Relaxed structures from a DFT study of IrF3 adsorbed on Si-terminated IrSi(011) (axes b < a < c)

They can include metastable forms and reference structures, such as a clean host or a free molecule. Learned potentials proposed many of the starting structures, and made any amorphous part.

A slab (F3Ir49Si48), relaxed in rev-vdW-DF2 with the first 48 atoms held:
100
Lattice="13.176 0 0 -5.5698 11.9409 0 0 0 25" pbc="T T F"
Si 6.923 2.416 6
Si -0.296 2.818 6
Si 2.237 5.401 6
Si 8.194 5.803 6
Si -2.449 8.386 6
Si 3.507 8.788 6
Si 6.04 11.371 6
Si -1.179 11.774 6
Ir 0.398 0.6 6.788
Ir 4.62 2.107 6.788
Ir 8.888 3.585 6.788
Ir -0.066 5.092 6.788
Ir 4.201 6.571 6.788
Ir 8.423 8.078 6.788
Ir -0.485 9.556 6.788
Ir 3.737 11.063 6.788
Ir 6.696 0.194 7.05
Ir 10.963 1.672 7.05
Ir 2.009 3.179 7.05
Ir 6.277 4.657 7.05
Ir -2.677 6.164 7.05
Ir 1.59 7.643 7.05
Ir 5.812 9.15 7.05
Ir -3.096 10.628 7.05
Si 2.703 0.961 7.837
Si 8.66 1.364 7.837
Si 11.193 3.947 7.837
Si 3.973 4.349 7.837
Si 6.506 6.932 7.837
Si -0.713 7.334 7.837
Si 1.82 9.917 7.837
Si 7.777 10.319 7.837
Si 12.434 0.724 8.916
Si 5.215 1.126 8.916
Si 7.747 3.709 8.916
Si 0.528 4.111 8.916
Si 3.061 6.694 8.916
Si 9.018 7.096 8.916
Si -1.625 9.68 8.916
Si 4.331 10.082 8.916
Ir 10.131 0.415 9.704
Ir 1.222 1.894 9.704
Ir 5.444 3.401 9.704
Ir 9.712 4.879 9.704
Ir 0.758 6.386 9.704
Ir 5.025 7.864 9.704
Ir -3.929 9.371 9.704
Ir 0.339 10.849 9.704
Ir -1.365 2.981 9.884
Ir 2.836 4.484 9.915
Ir 7.115 5.962 9.904
Ir -1.856 7.464 9.903
Ir 2.432 8.956 9.909
Ir 6.638 10.457 9.912
Ir -2.251 11.936 9.906
Ir 7.517 1.491 9.957
Si 9.524 2.654 10.694
Si 4.816 5.643 10.733
Si 7.31 8.24 10.74
Si 0.141 8.62 10.708
Si -4.551 11.609 10.729
Si 3.516 2.267 10.756
Si -1.172 5.252 10.754
Si 2.626 11.215 10.805
Si 0.15 2.156 11.875
Si 6.148 2.464 11.877
Si 8.61 5.143 11.883
Si 1.465 5.476 11.886
Si 3.905 8.14 11.884
Si -3.251 8.455 11.872
Si -0.722 11.092 11.9
Si 5.243 11.459 11.897
Ir 11.016 1.875 12.496
Ir 2.187 3.271 12.617
Ir 6.3 4.827 12.555
Ir -2.52 6.249 12.603
Ir 1.602 7.831 12.557
Ir 5.961 9.253 12.59
Ir -3.066 10.806 12.553
Ir 6.879 0.263 12.696
Ir 8.388 2.862 12.729
Ir -1.016 8.83 12.72
Ir 4.219 1.336 12.816
Ir -0.467 4.338 12.819
Ir 3.7 5.873 12.796
Ir 7.999 7.324 12.808
Ir 7.499 11.842 12.788
Ir 3.335 10.337 12.912
Si 1.876 1.048 13.413
Si 4.437 3.63 13.417
Si 10.356 4.022 13.399
Si -0.265 6.624 13.416
Si 5.668 7.03 13.404
Si 8.224 9.613 13.407
Si 9.194 0.728 13.536
Si 0.941 9.933 13.54
Ir 2.193 11.365 15.183
F 9.396 0.72 15.261
F 0.599 10.047 15.252
F 2.095 11.468 17.074

A slab (F3Ir49Si48), relaxed in rev-vdW-DF2 with the first 48 atoms held:
100
Lattice="13.176 0 0 -5.5698 11.9409 0 0 0 25" pbc="T T F"
Si 6.923 2.416 6
Si -0.296 2.818 6
Si 2.237 5.401 6
Si 8.194 5.803 6
Si -2.449 8.386 6
Si 3.507 8.788 6
Si 6.04 11.371 6
Si -1.179 11.774 6
Ir 0.398 0.6 6.788
Ir 4.62 2.107 6.788
Ir 8.888 3.585 6.788
Ir -0.066 5.092 6.788
Ir 4.201 6.571 6.788
Ir 8.423 8.078 6.788
Ir -0.485 9.556 6.788
Ir 3.737 11.063 6.788
Ir 6.696 0.194 7.05
Ir 10.963 1.672 7.05
Ir 2.009 3.179 7.05
Ir 6.277 4.657 7.05
Ir -2.677 6.164 7.05
Ir 1.59 7.643 7.05
Ir 5.812 9.15 7.05
Ir -3.096 10.628 7.05
Si 2.703 0.961 7.837
Si 8.66 1.364 7.837
Si 11.193 3.947 7.837
Si 3.973 4.349 7.837
Si 6.506 6.932 7.837
Si -0.713 7.334 7.837
Si 1.82 9.917 7.837
Si 7.777 10.319 7.837
Si 12.434 0.724 8.916
Si 5.215 1.126 8.916
Si 7.747 3.709 8.916
Si 0.528 4.111 8.916
Si 3.061 6.694 8.916
Si 9.018 7.096 8.916
Si -1.625 9.68 8.916
Si 4.331 10.082 8.916
Ir 10.131 0.415 9.704
Ir 1.222 1.894 9.704
Ir 5.444 3.401 9.704
Ir 9.712 4.879 9.704
Ir 0.758 6.386 9.704
Ir 5.025 7.864 9.704
Ir -3.929 9.371 9.704
Ir 0.339 10.849 9.704
Ir 7.527 1.514 9.919
Ir -1.361 3.013 9.946
Ir 2.83 4.48 9.913
Ir 7.111 5.962 9.9
Ir -1.838 7.489 9.926
Ir 2.425 8.946 9.94
Ir 6.644 10.465 9.916
Ir -2.261 11.93 9.903
Si 7.314 8.242 10.744
Si 2.624 11.243 10.744
Si -4.554 11.608 10.745
Si 3.529 2.265 10.75
Si 9.51 2.653 10.753
Si -1.166 5.29 10.763
Si 4.811 5.634 10.75
Si 0.182 8.585 10.78
Si 1.472 5.498 11.768
Si 0.128 2.132 11.867
Si 6.118 2.532 11.922
Si 8.603 5.137 11.881
Si 3.91 8.121 11.892
Si -3.238 8.463 11.867
Si -0.756 11.139 11.874
Si 5.263 11.474 11.894
Ir 6.289 4.871 12.547
Ir 6.857 0.305 12.604
Ir 10.994 1.872 12.616
Ir 2.193 3.274 12.604
Ir -2.485 6.239 12.574
Ir 5.968 9.248 12.588
Ir -3.065 10.816 12.564
Ir 1.671 7.801 12.731
Ir 4.213 1.369 12.798
Ir 8.375 2.904 12.805
Ir -0.446 4.265 12.79
Ir 8.008 7.326 12.804
Ir -0.999 8.859 12.768
Ir 3.312 10.312 12.79
Ir 7.509 11.858 12.815
Ir 3.709 5.864 12.871
Si 9.116 0.653 13.406
Si 1.892 1.062 13.438
Si 10.372 4.054 13.426
Si 8.232 9.607 13.409
Si 0.976 10.014 13.403
Si 5.676 7.032 13.453
Si 4.465 3.631 13.667
Si -0.717 6.875 14.064
Ir 1.23 5.625 14.166
F 4.666 3.541 15.264
F -1.181 7.155 15.59
F 1.961 5.109 15.856

A slab (F3Ir49Si48), relaxed in rev-vdW-DF2 with the first 48 atoms held:
100
Lattice="13.176 0 0 -5.5698 11.9409 0 0 0 25" pbc="T T F"
Si 6.923 2.416 6
Si -0.296 2.818 6
Si 2.237 5.401 6
Si 8.194 5.803 6
Si -2.449 8.386 6
Si 3.507 8.788 6
Si 6.04 11.371 6
Si -1.179 11.774 6
Ir 0.398 0.6 6.788
Ir 4.62 2.107 6.788
Ir 8.888 3.585 6.788
Ir -0.066 5.092 6.788
Ir 4.201 6.571 6.788
Ir 8.423 8.078 6.788
Ir -0.485 9.556 6.788
Ir 3.737 11.063 6.788
Ir 6.696 0.194 7.05
Ir 10.963 1.672 7.05
Ir 2.009 3.179 7.05
Ir 6.277 4.657 7.05
Ir -2.677 6.164 7.05
Ir 1.59 7.643 7.05
Ir 5.812 9.15 7.05
Ir -3.096 10.628 7.05
Si 2.703 0.961 7.837
Si 8.66 1.364 7.837
Si 11.193 3.947 7.837
Si 3.973 4.349 7.837
Si 6.506 6.932 7.837
Si -0.713 7.334 7.837
Si 1.82 9.917 7.837
Si 7.777 10.319 7.837
Si 12.434 0.724 8.916
Si 5.215 1.126 8.916
Si 7.747 3.709 8.916
Si 0.528 4.111 8.916
Si 3.061 6.694 8.916
Si 9.018 7.096 8.916
Si -1.625 9.68 8.916
Si 4.331 10.082 8.916
Ir 10.131 0.415 9.704
Ir 1.222 1.894 9.704
Ir 5.444 3.401 9.704
Ir 9.712 4.879 9.704
Ir 0.758 6.386 9.704
Ir 5.025 7.864 9.704
Ir -3.929 9.371 9.704
Ir 0.339 10.849 9.704
Ir 3.323 0.026 9.947
Ir 7.516 1.493 9.906
Ir -1.382 2.97 9.912
Ir 2.848 4.504 9.925
Ir 7.113 5.962 9.941
Ir -1.848 7.482 9.895
Ir 2.426 8.949 9.91
Ir 6.645 10.466 9.921
Si -1.181 5.261 10.717
Si 7.31 8.256 10.743
Si 0.13 8.617 10.744
Si 3.522 2.303 10.76
Si 9.486 2.658 10.765
Si 4.869 5.602 10.776
Si 2.654 11.212 10.751
Si -4.548 11.604 10.759
Si 6.159 2.509 11.763
Si 0.109 2.134 11.881
Si 8.623 5.114 11.921
Si 1.447 5.476 11.869
Si 3.929 8.159 11.878
Si -3.232 8.491 11.889
Si -0.774 11.075 11.861
Si 5.271 11.472 11.893
Ir -2.508 6.269 12.527
Ir 6.862 0.276 12.568
Ir 10.966 1.887 12.567
Ir 2.198 3.25 12.56
Ir 1.622 7.822 12.57
Ir 5.975 9.256 12.617
Ir -3.068 10.82 12.631
Ir 6.355 4.812 12.727
Ir 4.232 1.274 12.789
Ir -0.503 4.315 12.754
Ir 3.688 5.871 12.765
Ir 7.998 7.312 12.78
Ir -0.983 8.862 12.815
Ir 3.334 10.327 12.846
Ir 7.501 11.856 12.817
Ir 8.406 2.909 12.889
Si 1.886 1.071 13.431
Si -0.278 6.596 13.406
Si 5.663 7.022 13.401
Si 8.234 9.592 13.418
Si 0.998 10.002 13.425
Si 9.145 0.661 13.468
Si 10.393 4.074 13.638
Si 3.96 3.887 14.063
Ir 5.91 2.642 14.15
F 10.339 4.202 15.247
F 3.485 4.171 15.585
F 6.649 2.05 15.817
